Relaxed structures from a DFT study of NH adsorbed on Ru(0001) precovered with 9.8 NH per nm²

They can include metastable forms and reference structures, such as a clean host or a free molecule. Learned potentials proposed many of the starting structures, and made any amorphous part.

A slab (H11N11Ru64), relaxed in rev-vdW-DF2 with the first 32 atoms held:
86
Lattice="10.8425 0 0 -5.4212 9.3898 0 0 0 22.5" pbc="T T F"
Ru 0 1.565 6
Ru 2.711 1.565 6
Ru 5.421 1.565 6
Ru 8.132 1.565 6
Ru -1.355 3.912 6
Ru 1.355 3.912 6
Ru 4.066 3.912 6
Ru 6.777 3.912 6
Ru -2.711 6.26 6
Ru 0 6.26 6
Ru 2.711 6.26 6
Ru 5.421 6.26 6
Ru -4.066 8.607 6
Ru -1.355 8.607 6
Ru 1.355 8.607 6
Ru 4.066 8.607 6
Ru 1.355 0.783 8.138
Ru 4.066 0.783 8.138
Ru 6.777 0.783 8.138
Ru 9.487 0.783 8.138
Ru 0 3.13 8.138
Ru 2.711 3.13 8.138
Ru 5.421 3.13 8.138
Ru 8.132 3.13 8.138
Ru -1.355 5.477 8.138
Ru 1.355 5.477 8.138
Ru 4.066 5.477 8.138
Ru 6.777 5.477 8.138
Ru -2.711 7.825 8.138
Ru 0 7.825 8.138
Ru 2.711 7.825 8.138
Ru 5.421 7.825 8.138
Ru -1.331 3.916 10.233
Ru 4.036 3.913 10.234
Ru -2.699 6.264 10.233
Ru 5.405 6.259 10.235
Ru -1.364 8.616 10.216
Ru 1.35 8.585 10.246
Ru 4.073 8.623 10.218
Ru -0.017 1.581 10.254
Ru 2.722 1.581 10.253
Ru 5.402 1.559 10.264
Ru 8.15 1.558 10.261
Ru 1.35 3.884 10.265
Ru 6.774 3.922 10.3
Ru -0.014 6.261 10.293
Ru 2.721 6.258 10.292
Ru -4.071 8.605 10.343
Ru 6.777 0.861 12.335
Ru 4.084 0.753 12.424
Ru 9.47 0.756 12.424
Ru -1.39 5.455 12.438
Ru 4.099 5.453 12.444
Ru 6.775 5.521 12.434
Ru -2.684 7.829 12.44
Ru 5.394 7.825 12.445
Ru 1.357 0.76 12.45
Ru -0.029 3.136 12.533
Ru 2.739 3.134 12.532
Ru 5.494 3.074 12.476
Ru 8.06 3.074 12.469
Ru 1.357 5.569 12.461
Ru 0.066 7.808 12.456
Ru 2.641 7.809 12.452
N -0.032 1.495 13.679
N 2.745 1.495 13.68
N -1.449 3.908 13.687
N 4.16 3.905 13.69
N 1.356 4.011 13.683
N -2.712 6.276 13.677
N 5.422 6.275 13.681
N -1.28 8.604 13.669
N 3.99 8.603 13.665
N 6.78 2.252 13.791
N 1.357 7.067 13.792
H -0.041 1.485 14.708
H 2.76 1.488 14.709
H -1.445 3.919 14.716
H 4.157 3.915 14.718
H 1.356 4.008 14.712
H -2.721 6.27 14.704
H 5.431 6.266 14.709
H -1.307 8.602 14.695
H 4.014 8.601 14.692
H 6.785 2.289 14.816
H 1.359 7.089 14.818

A slab (H11N11Ru64), relaxed in rev-vdW-DF2 with the first 32 atoms held:
86
Lattice="10.8425 0 0 -5.4212 9.3898 0 0 0 22.5" pbc="T T F"
Ru 0 1.565 6
Ru 2.711 1.565 6
Ru 5.421 1.565 6
Ru 8.132 1.565 6
Ru -1.355 3.912 6
Ru 1.355 3.912 6
Ru 4.066 3.912 6
Ru 6.777 3.912 6
Ru -2.711 6.26 6
Ru 0 6.26 6
Ru 2.711 6.26 6
Ru 5.421 6.26 6
Ru -4.066 8.607 6
Ru -1.355 8.607 6
Ru 1.355 8.607 6
Ru 4.066 8.607 6
Ru 1.355 0.783 8.138
Ru 4.066 0.783 8.138
Ru 6.777 0.783 8.138
Ru 9.487 0.783 8.138
Ru 0 3.13 8.138
Ru 2.711 3.13 8.138
Ru 5.421 3.13 8.138
Ru 8.132 3.13 8.138
Ru -1.355 5.477 8.138
Ru 1.355 5.477 8.138
Ru 4.066 5.477 8.138
Ru 6.777 5.477 8.138
Ru -2.711 7.825 8.138
Ru 0 7.825 8.138
Ru 2.711 7.825 8.138
Ru 5.421 7.825 8.138
Ru 8.142 1.597 10.212
Ru 6.806 3.932 10.246
Ru -2.74 6.248 10.227
Ru 5.429 6.223 10.249
Ru 2.731 6.25 10.217
Ru 1.355 8.618 10.234
Ru -0.001 1.558 10.255
Ru 2.709 1.571 10.263
Ru 5.428 1.555 10.289
Ru -1.375 3.904 10.271
Ru 1.352 3.909 10.261
Ru 4.051 3.926 10.281
Ru -0.004 6.239 10.254
Ru -4.046 8.609 10.266
Ru -1.377 8.614 10.255
Ru 4.071 8.622 10.261
Ru 2.68 7.77 12.305
Ru 0.029 7.897 12.307
Ru 9.506 0.745 12.437
Ru 5.361 3.117 12.427
Ru 8.143 3.069 12.441
Ru -1.296 5.452 12.417
Ru -2.677 7.875 12.435
Ru 5.398 7.883 12.425
Ru 6.793 0.688 12.463
Ru 2.744 3.055 12.522
Ru 0.052 3.206 12.498
Ru 1.319 5.5 12.47
Ru 3.997 5.479 12.465
Ru 6.797 5.474 12.51
Ru 1.305 0.751 12.66
Ru 4.146 0.761 12.7
N 6.767 3.841 13.646
N -2.603 6.308 13.642
N 5.379 6.299 13.639
N 8.161 1.489 13.676
N 2.642 6.336 13.7
N 1.329 2.409 13.783
N 4.136 2.452 13.822
N -0.018 4.774 13.765
N 0.156 9.222 13.806
N -2.707 9.277 13.818
N 5.279 9.313 13.797
H 8.163 1.46 14.703
H 6.74 3.817 14.675
H -2.584 6.307 14.671
H 2.652 6.334 14.727
H 5.369 6.338 14.666
H 1.333 2.461 14.81
H 4.154 2.521 14.847
H -0.021 4.782 14.792
H -2.718 9.206 14.845
H 0.217 9.207 14.832
H 5.219 9.292 14.824

A slab (H11N11Ru64), relaxed in rev-vdW-DF2 with the first 32 atoms held:
86
Lattice="10.8425 0 0 -5.4212 9.3898 0 0 0 22.5" pbc="T T F"
Ru 0 1.565 6
Ru 2.711 1.565 6
Ru 5.421 1.565 6
Ru 8.132 1.565 6
Ru -1.355 3.912 6
Ru 1.355 3.912 6
Ru 4.066 3.912 6
Ru 6.777 3.912 6
Ru -2.711 6.26 6
Ru 0 6.26 6
Ru 2.711 6.26 6
Ru 5.421 6.26 6
Ru -4.066 8.607 6
Ru -1.355 8.607 6
Ru 1.355 8.607 6
Ru 4.066 8.607 6
Ru 1.355 0.783 8.138
Ru 4.066 0.783 8.138
Ru 6.777 0.783 8.138
Ru 9.487 0.783 8.138
Ru 0 3.13 8.138
Ru 2.711 3.13 8.138
Ru 5.421 3.13 8.138
Ru 8.132 3.13 8.138
Ru -1.355 5.477 8.138
Ru 1.355 5.477 8.138
Ru 4.066 5.477 8.138
Ru 6.777 5.477 8.138
Ru -2.711 7.825 8.138
Ru 0 7.825 8.138
Ru 2.711 7.825 8.138
Ru 5.421 7.825 8.138
Ru 1.362 3.905 10.232
Ru 4.079 3.903 10.222
Ru 6.739 3.91 10.232
Ru 0.005 6.258 10.249
Ru -4.049 8.599 10.228
Ru 1.338 8.618 10.236
Ru 0.008 1.567 10.264
Ru 2.708 1.57 10.284
Ru 5.42 1.597 10.253
Ru 8.11 1.564 10.261
Ru -1.366 3.923 10.272
Ru -2.717 6.283 10.258
Ru 2.716 6.266 10.261
Ru 5.427 6.259 10.282
Ru -1.37 8.589 10.281
Ru 4.071 8.591 10.253
Ru 9.45 0.847 12.337
Ru 1.309 5.458 12.322
Ru 4.063 0.765 12.443
Ru 6.81 0.759 12.431
Ru 2.624 3.126 12.425
Ru 8.196 3.078 12.443
Ru 6.806 5.452 12.427
Ru 4.038 5.551 12.44
Ru 2.787 7.816 12.447
Ru 5.352 7.805 12.448
Ru 1.355 0.841 12.458
Ru -0.022 3.06 12.534
Ru 5.391 3.147 12.517
Ru -1.314 5.469 12.462
Ru -2.761 7.838 12.546
Ru 0.043 7.784 12.6
N 5.434 1.542 13.65
N 6.835 3.894 13.655
N 3.94 3.98 13.651
N 0.099 6.099 13.741
N -2.714 6.204 13.684
N -1.388 8.642 13.723
N 1.506 8.627 13.708
N -4.198 8.673 13.681
N 9.436 2.266 13.78
N 1.395 2.36 13.784
N 4.064 7.039 13.78
H 5.441 1.511 14.678
H 6.845 3.901 14.683
H 3.925 3.974 14.679
H -2.718 6.196 14.713
H 1.536 8.624 14.736
H -4.192 8.668 14.709
H 9.44 2.299 14.805
H 1.403 2.364 14.81
H 0.066 6.106 14.769
H 4.039 7.061 14.805
H -1.424 8.66 14.751

A slab (H10N10Ru64), relaxed in rev-vdW-DF2 with the first 32 atoms held:
84
Lattice="10.8425 0 0 -5.4212 9.3898 0 0 0 22.5" pbc="T T F"
Ru 0 1.565 6
Ru 2.711 1.565 6
Ru 5.421 1.565 6
Ru 8.132 1.565 6
Ru -1.355 3.912 6
Ru 1.355 3.912 6
Ru 4.066 3.912 6
Ru 6.777 3.912 6
Ru -2.711 6.26 6
Ru 0 6.26 6
Ru 2.711 6.26 6
Ru 5.421 6.26 6
Ru -4.066 8.607 6
Ru -1.355 8.607 6
Ru 1.355 8.607 6
Ru 4.066 8.607 6
Ru 1.355 0.783 8.138
Ru 4.066 0.783 8.138
Ru 6.777 0.783 8.138
Ru 9.487 0.783 8.138
Ru 0 3.13 8.138
Ru 2.711 3.13 8.138
Ru 5.421 3.13 8.138
Ru 8.132 3.13 8.138
Ru -1.355 5.477 8.138
Ru 1.355 5.477 8.138
Ru 4.066 5.477 8.138
Ru 6.777 5.477 8.138
Ru -2.711 7.825 8.138
Ru 0 7.825 8.138
Ru 2.711 7.825 8.138
Ru 5.421 7.825 8.138
Ru -1.324 3.914 10.244
Ru 4.043 3.924 10.231
Ru -2.707 6.265 10.237
Ru 5.407 6.263 10.221
Ru -1.361 8.611 10.222
Ru 4.078 8.613 10.222
Ru 8.155 1.547 10.27
Ru -0.018 1.588 10.269
Ru 2.73 1.587 10.258
Ru 5.404 1.558 10.272
Ru 1.347 3.879 10.269
Ru 6.778 3.907 10.277
Ru -0.025 6.262 10.302
Ru 2.711 6.266 10.271
Ru -4.057 8.614 10.308
Ru 1.357 8.592 10.252
Ru 6.775 0.86 12.349
Ru 4.141 5.442 12.331
Ru 6.749 5.553 12.332
Ru 5.391 7.783 12.343
Ru 4.084 0.755 12.433
Ru -2.724 7.813 12.446
Ru 9.478 0.732 12.456
Ru 1.369 0.768 12.452
Ru 5.496 3.105 12.476
Ru 8.068 3.068 12.468
Ru -1.419 5.462 12.47
Ru 1.357 5.565 12.453
Ru 0.07 7.807 12.457
Ru 2.673 7.791 12.453
Ru -0.029 3.138 12.55
Ru 2.766 3.148 12.554
N -0.022 1.486 13.692
N 2.759 1.504 13.697
N -1.457 3.909 13.702
N 1.368 4.018 13.687
N 4.213 4.014 13.704
N -2.837 6.266 13.692
N 4.075 8.505 13.667
N -1.3 8.58 13.659
N 6.775 2.266 13.787
N 1.37 7.064 13.784
H -0.008 1.472 14.72
H 2.768 1.474 14.725
H -1.471 3.9 14.73
H 1.366 4.036 14.716
H 4.221 3.984 14.732
H -2.812 6.27 14.718
H 4.083 8.521 14.693
H -1.325 8.57 14.686
H 6.779 2.305 14.811
H 1.378 7.072 14.81
